Relaxed structures: I41/a CaWO4(101) on C2/m In2Ge2O7(010)

2 cells of CaWO4(101) on 2 of In2Ge2O7(010), with [11-1] along [100]; the film is strained by +2.8% and −3.1% in the plane and +0.7% along its normal. The learned potential PET-MAD placed the film on the substrate, for up to three pairs of terminations. DFT then relaxed up to 6 Å on each side of the interface, with the rest of the substrate held and the rest of the film rigid, and the same atoms of each slab alone.

The interface (16 Ca, 20 Ge, 20 In, 134 O and 16 W atoms), relaxed in r2SCAN+rVV10:
206
Lattice="-1.428 6.5385 0 -9.877 0 0 0 0 56" pbc="T T F"
O -9.164 1.854 7.585
O -4.225 1.854 7.585
O -7.083 4.686 7.581
O -2.145 4.686 7.581
In -5.653 3.272 7.796
In -0.715 3.272 7.796
O -7.407 0.001 8.665
O -2.469 0.001 8.665
Ge -8.254 1.478 9.05
Ge -3.316 1.478 9.05
Ge -7.989 5.064 9.05
Ge -3.05 5.064 9.05
O -6.879 2.545 9.346
O -1.941 2.545 9.346
O -9.364 3.999 9.347
O -4.426 3.999 9.347
O -9.211 1.473 10.533
O -4.273 1.473 10.533
O -7.033 5.066 10.532
O -2.095 5.066 10.532
In -5.653 3.271 10.947
In -0.714 3.271 10.947
In -4.939 0.001 11.89
In -0.001 0.001 11.89
O -6.326 1.701 12.175
O -1.387 1.701 12.175
O -9.919 4.838 12.176
O -4.98 4.838 12.176
O -8.661 0.591 13.61
O -3.723 0.591 13.61
Ge -7.331 1.733 13.61
Ge -2.392 1.733 13.61
O -8.122 3.269 13.61
O -3.183 3.269 13.61
Ge -8.913 4.805 13.61
Ge -3.974 4.805 13.61
O -7.582 5.948 13.61
O -2.644 5.948 13.61
O -6.359 1.696 15.074
O -1.421 1.696 15.074
O -9.884 4.842 15.074
O -4.946 4.842 15.074
In -4.938 0 15.314
In 0 0 15.314
In -5.652 3.269 16.309
In -0.714 3.269 16.309
O -9.17 1.573 16.55
O -4.232 1.573 16.55
O -7.073 4.966 16.55
O -2.135 4.966 16.55
O -7.408 0 18.014
O -2.469 0 18.014
Ge -8.199 1.536 18.014
Ge -3.26 1.536 18.014
O -6.869 2.679 18.014
O -1.93 2.679 18.014
O -9.375 3.86 18.014
O -4.436 3.86 18.014
Ge -8.045 5.003 18.014
Ge -3.106 5.003 18.014
O -9.17 1.573 19.478
O -4.232 1.573 19.478
O -7.073 4.966 19.478
O -2.135 4.966 19.478
In -5.652 3.269 19.719
In -0.714 3.269 19.719
In -4.938 0 20.714
In 0 0 20.714
O -6.359 1.696 20.954
O -1.421 1.696 20.954
O -9.884 4.842 20.954
O -4.946 4.842 20.954
O -8.661 0.591 22.418
O -3.723 0.591 22.418
Ge -7.331 1.733 22.418
Ge -2.392 1.733 22.418
O -8.122 3.269 22.418
O -3.183 3.269 22.418
Ge -8.913 4.805 22.418
Ge -3.974 4.805 22.418
O -7.582 5.948 22.418
O -2.644 5.948 22.418
O -6.356 1.701 23.875
O -1.389 1.697 23.858
O -5.008 4.817 23.852
O -9.864 4.852 23.881
In -9.867 0.003 24.118
In -4.942 0.003 24.121
In -10.534 3.255 25.066
In -5.731 3.271 25.139
O -2.191 4.979 25.269
O -9.146 1.469 25.445
O -4.229 1.549 25.377
O -7.054 5.093 25.517
O -1.966 2.771 26.679
O -9.315 3.929 26.709
Ge -3.228 1.541 26.812
O -6.848 2.425 26.825
O -4.551 4.038 26.756
Ge -3.096 5.02 26.763
Ge -8.319 1.438 27.013
Ge -7.998 5.073 27.001
O -2.231 0.131 27.056
O -8.982 6.449 27.432
O -2.167 4.99 28.239
O -9.473 1.687 28.313
O -4.001 1.722 28.344
In -10.606 3.489 28.296
In -5.562 3.081 28.401
O -7.097 4.617 28.429
Ca -1.215 0.321 29.496
O -0.956 3.465 30.322
O -5.633 0.563 30.445
O -5.322 3.371 30.473
Ca -7.095 4.848 30.688
O -10.84 6.206 30.787
O -3.627 5.562 31.123
O -7.645 2.446 31.329
W -5.133 1.833 31.536
W -10.58 4.704 31.648
O -3.401 1.643 31.768
O -8.86 4.903 32.069
O -6.026 5.655 32.547
O -10.179 2.604 32.605
W -4.269 5.431 32.764
W -8.457 2.215 32.896
O -1.786 4.745 33.088
O -5.901 1.573 33.16
O -4.238 3.747 33.403
O -8.433 0.545 33.546
O -2.154 0.122 33.892
Ca -2.275 2.499 33.951
O -7.783 3.408 34.058
Ca -7.875 5.86 34.061
Ca -5.77 2.968 35.188
O -5.802 5.387 35.23
Ca -1.569 6.224 35.161
O -10.066 2.114 35.251
O -3.871 1.694 35.645
O -9.524 4.963 35.645
O -6.41 0.637 35.997
O -2.185 3.906 35.997
W -3.709 0.062 36.362
W -9.362 3.331 36.362
O -7.627 3.111 36.703
O -3.402 6.38 36.703
O -8.955 0.691 37.245
O -4.73 3.96 37.245
W -7.22 0.465 37.586
W -2.996 3.734 37.586
O -10.169 3.161 37.954
O -5.945 6.43 37.954
O -2.832 2.104 38.307
O -8.485 5.373 38.307
O -6.568 1.677 38.742
O -2.344 4.946 38.742
Ca -0.938 0.825 38.767
Ca -6.59 4.094 38.767
O -8.756 0.384 39.973
Ca -4.513 1.235 39.953
O -4.532 3.653 39.973
Ca -10.165 4.505 39.953
O -8.27 3.227 40.414
O -4.046 6.496 40.414
O -0.932 2.17 40.767
O -6.584 5.439 40.767
W -8.108 1.595 41.132
W -3.884 4.864 41.132
O -6.373 1.375 41.472
O -2.149 4.644 41.472
O -3.477 2.224 42.015
O -9.129 5.493 42.015
W -1.742 1.998 42.355
W -7.395 5.267 42.355
O -8.916 1.425 42.723
O -4.691 4.694 42.723
O -1.579 0.368 43.076
O -7.231 3.637 43.076
O -1.055 3.213 43.472
O -6.708 6.482 43.472
Ca -5.322 2.381 43.561
Ca -10.974 5.65 43.561
Ca -8.87 2.766 44.7
Ca -4.645 6.035 44.7
O -3.296 1.918 44.772
O -8.948 5.187 44.772
O -6.94 1.548 45.172
O -2.716 4.817 45.172
O -9.406 0.526 45.634
O -5.182 3.795 45.634
W -2.645 3.173 45.882
W -8.297 6.443 45.882
O -0.883 2.963 46.167
O -6.536 6.232 46.167
O -2.176 0.409 46.869
O -7.829 3.678 46.869
W -0.414 0.348 47.215
W -6.067 3.617 47.215
O -3.366 2.943 47.482
O -9.019 6.212 47.482
Ca -4.115 0.644 47.981
O -5.862 2.043 47.999
Ca -9.768 3.914 47.981
O -1.637 5.313 47.999
O -9.918 1.618 48.395
O -5.694 4.888 48.395

The strained slab of I41/a CaWO4(101) alone (16 Ca, 64 O and 16 W atoms), relaxed in r2SCAN+rVV10:
96
Lattice="-1.428 6.5385 0 -9.877 0 0 0 0 32" pbc="T T F"
O -5.455 0.46 6.972
O -1.231 3.729 6.971
O -9.507 0.025 7.385
Ca -1.373 1.427 7.365
O -5.282 3.295 7.386
Ca -7.026 4.696 7.365
O -7.776 2.388 7.894
O -3.552 5.657 7.894
W -5.073 1.718 8.162
W -10.725 4.987 8.162
O -3.307 1.65 8.495
O -8.96 4.919 8.495
O -10.275 2.387 9.187
O -6.051 5.656 9.187
W -8.514 2.171 9.485
W -4.29 5.441 9.485
O -5.951 1.542 9.742
O -1.726 4.811 9.741
O -8.427 0.52 10.179
O -4.203 3.79 10.179
O -2.2 0.151 10.6
O -7.852 3.42 10.6
Ca -2.274 2.572 10.667
Ca -7.927 5.842 10.667
Ca -5.816 2.965 11.804
Ca -1.592 6.234 11.804
O -10.076 2.13 11.875
O -5.852 5.4 11.875
O -3.904 1.706 12.286
O -9.557 4.975 12.286
O -6.443 0.649 12.639
O -2.218 3.918 12.639
W -3.742 0.074 13.004
W -9.395 3.343 13.004
O -7.66 3.123 13.344
O -3.436 6.392 13.344
O -8.988 0.703 13.887
O -4.763 3.972 13.887
W -7.253 0.477 14.228
W -3.029 3.746 14.228
O -10.202 3.173 14.595
O -5.978 6.442 14.595
O -2.865 2.116 14.948
O -8.518 5.385 14.948
Ca -0.971 0.837 15.409
O -6.601 1.689 15.383
Ca -6.623 4.106 15.409
O -2.377 4.958 15.383
O -8.789 0.396 16.614
Ca -4.546 1.247 16.594
O -4.565 3.665 16.614
Ca -10.198 4.517 16.594
O -8.303 3.239 17.055
O -4.079 6.508 17.055
O -0.965 2.182 17.408
O -6.617 5.451 17.408
W -8.141 1.607 17.773
W -3.917 4.876 17.773
O -6.407 1.387 18.113
O -2.182 4.656 18.113
O -3.51 2.236 18.656
O -9.162 5.505 18.656
W -1.775 2.01 18.997
W -7.428 5.279 18.997
O -8.949 1.437 19.365
O -4.724 4.706 19.365
O -1.612 0.38 19.718
O -7.264 3.649 19.718
O -1.089 3.225 20.114
O -6.741 6.494 20.114
Ca -5.355 2.393 20.202
Ca -11.007 5.662 20.202
Ca -8.903 2.778 21.341
Ca -4.678 6.047 21.341
O -3.329 1.93 21.414
O -8.982 5.199 21.414
O -6.973 1.56 21.813
O -2.749 4.829 21.813
O -9.439 0.538 22.276
O -5.215 3.807 22.276
W -2.678 3.185 22.523
W -8.33 6.455 22.523
O -0.917 2.975 22.808
O -6.569 6.244 22.808
O -2.21 0.421 23.511
O -7.862 3.69 23.511
W -0.447 0.36 23.857
W -6.1 3.629 23.857
O -3.399 2.955 24.123
O -9.052 6.224 24.123
Ca -4.149 0.656 24.622
O -5.895 2.055 24.64
Ca -9.801 3.926 24.622
O -1.671 5.325 24.64
O -9.951 1.63 25.036
O -5.727 4.9 25.036
